Relaxed surfaces of C5Ti2Sc4 (C2/m)

Miller indices refer to the conventional cell with roughly a = 5.6 Å, b = 9.7 Å, c = 5.6 Å, beta = 109.5°. A slab's termination, or an adsorbate's site, needn't be the most stable one. Unless it was free, the lattice is the bulk crystal's, which may come from another functional.

A (001) slab (10 C, 8 Sc and 4 Ti atoms), relaxed in r2SCAN with the first 11 atoms held:
22
Lattice="5.6524 0 0 -2.8081 4.9055 0 0 0 24.0644" pbc="T T F"
Ti 1.995 3.441 9.863
Sc 4.528 1.625 10.015
Sc -0.839 4.737 10.015
C 3.631 3.237 11.36
C 1.005 4.759 11.36
Sc 2.916 1.465 12.705
Sc -0.177 3.258 12.705
Ti 2.64 4.554 12.856
C 4.743 1.379 13.987
C 1.792 3.09 13.987
C -1.159 4.801 13.987
Sc 3.749 0.025 7.452
Sc -1.838 3.265 7.45
Ti 0.93 1.603 7.802
C 2.761 1.672 8.56
C 0.08 3.224 8.563
C 2.838 4.891 8.593
Ti 0.852 1.549 14.914
Sc 0.808 4.687 15.207
Sc 3.702 3.035 15.398
C 0.2 2.888 16.601
C 1.487 2.901 16.64

A (131) slab (25 C, 20 Sc and 10 Ti atoms), relaxed in r2SCAN:
55
Lattice="7.2156 0 0 3.0336 8.8752 0 0 0 24.299" pbc="T T F"
Sc 4.649 5.884 7.26
C 5.432 0.686 7.547
Sc 3.257 1.36 7.517
Sc 5.803 3.009 7.633
C 3.674 3.676 7.646
C 6.835 5.083 7.553
Sc 7.467 7.351 7.622
C 2.518 6.591 7.726
C 5.251 8.156 7.673
Ti 1.843 4.693 7.812
Ti 3.159 8.504 7.827
Sc 5.259 0.714 9.725
C 3.036 1.447 9.825
C 1.732 4.396 9.798
Sc 6.782 5.106 9.782
C 3.225 8.79 9.842
C 5.842 2.977 9.92
Ti 3.704 3.371 9.872
Ti 5.45 8.379 9.871
Sc 0.787 2.194 9.991
Sc 9.444 6.702 10.006
C 7.333 7.403 9.977
C 3.797 3.653 12.03
Sc 1.646 4.418 12
Ti 5.999 3.233 12.14
C 6.637 5.162 12.149
C 5.353 8.094 12.074
Sc 3.236 8.794 12.102
Sc 2.822 1.529 12.197
C 7.92 2.229 12.225
Ti 7.275 7.09 12.159
Sc 4.412 5.905 12.299
C 9.476 6.671 12.269
C 5.941 2.921 14.322
Sc 3.83 3.622 14.293
Sc 5.271 8.129 14.308
Ti 7.823 1.945 14.428
Ti 9.57 6.952 14.427
C 7.432 7.346 14.379
C 7.204 0.002 14.474
C 2.833 1.533 14.457
Sc 6.491 5.218 14.517
C 4.326 5.927 14.5
Sc 4.981 0.734 14.573
Ti 2.899 1.82 16.472
Ti 4.215 5.63 16.487
C 0.807 2.167 16.626
C 3.54 3.732 16.573
Sc 5.806 2.972 16.677
C 6.439 5.24 16.746
C 2.384 6.648 16.653
Sc 7.471 7.314 16.666
Sc 6.983 0.088 16.782
C 4.808 0.762 16.752
Sc 8.624 4.439 17.039

A (20-1) slab (20 C, 16 Sc and 8 Ti atoms), relaxed in r2SCAN:
44
Lattice="7.2156 0 0 -0.588 7.1916 0 0 0 26.1311" pbc="T T F"
Ti 6.696 0.478 8.361
Sc 1.441 3.012 8.371
Sc 3.743 5.51 8.371
C 1.354 0.858 8.828
C 5.883 5.772 8.828
C 3.461 3.46 8.879
Sc 3.502 1.197 9.644
Sc 5.72 3.603 9.644
C 5.764 1.337 9.842
Ti 0.733 5.974 9.9
C 0.721 3.892 10.243
C 2.807 6.156 10.243
Ti 2.92 3.958 10.774
Sc 0.605 1.673 10.992
Sc 5.009 6.452 10.992
C 2.847 1.998 11.663
C 4.869 4.191 11.663
C 0.037 6.616 11.71
Sc -0.22 4.419 12.357
Sc 2.206 7.05 12.357
Ti 4.849 2.181 12.516
C 4.962 0.018 13.066
C 7.014 2.244 13.066
Ti 7.127 0.081 13.615
Sc 1.967 2.404 13.774
Sc 4.392 5.035 13.774
C 4.136 2.838 14.422
C 1.913 0.265 14.468
C 6.52 5.263 14.468
Sc 4.155 0.589 15.139
Sc 6.379 3.002 15.139
Ti 1.253 5.496 15.357
C 1.366 3.298 15.888
C 3.452 5.562 15.889
Ti 3.44 3.48 16.231
C 6.212 0.925 16.289
Sc 1.258 1.065 16.487
Sc 5.669 5.851 16.487
C 3.406 1.405 17.303
C 5.506 3.682 17.303
C 0.712 5.994 17.252
Ti 5.28 1.784 17.77
Sc 0.43 3.944 17.76
Sc 2.732 6.442 17.76

A (001) slab (20 C, 16 Sc and 8 Ti atoms), relaxed in r2SCAN:
44
Lattice="5.6524 0 0 -0.0361 9.811 0 0 0 25.4093" pbc="T T F"
C 0.195 9.58 7.447
C 1.483 9.57 7.457
Sc 3.674 9.766 8.66
Sc 0.911 1.569 8.853
Sc 0.898 4.876 8.886
Sc 3.753 6.556 8.872
Ti 3.747 3.312 9.188
Ti 0.887 8.276 9.164
C 2.885 1.689 9.923
C 0.022 6.574 9.934
C 5.555 3.252 9.992
C 2.803 4.916 10.008
C 2.707 8.137 9.988
C 5.644 0 10.167
Ti 4.78 1.468 11.337
Ti 1.947 6.403 11.348
Sc 1.932 0.121 11.407
Sc 1.747 3.28 11.394
Sc 4.743 5.036 11.389
Sc 4.532 8.208 11.376
C 3.828 0.167 12.712
C 0.77 1.661 12.714
C 0.985 5.06 12.695
C 3.58 6.554 12.698
Sc 2.665 1.685 14.02
Sc 0.008 3.441 14.015
Sc 5.476 6.6 14.002
Sc 2.84 8.324 14.034
Ti 5.46 0.318 14.061
Ti 2.628 5.254 14.072
C 1.764 6.721 15.242
C 4.605 1.805 15.401
C 1.852 3.469 15.418
C 4.665 8.395 15.421
C 1.733 0.147 15.475
C 4.523 5.032 15.486
Ti 3.66 3.41 16.221
Ti 0.833 8.256 16.245
Sc 3.655 0.165 16.538
Sc 0.858 1.845 16.523
Sc 0.845 5.153 16.557
Sc 3.698 6.766 16.749
C 0.236 6.962 17.953
C 1.525 6.953 17.962
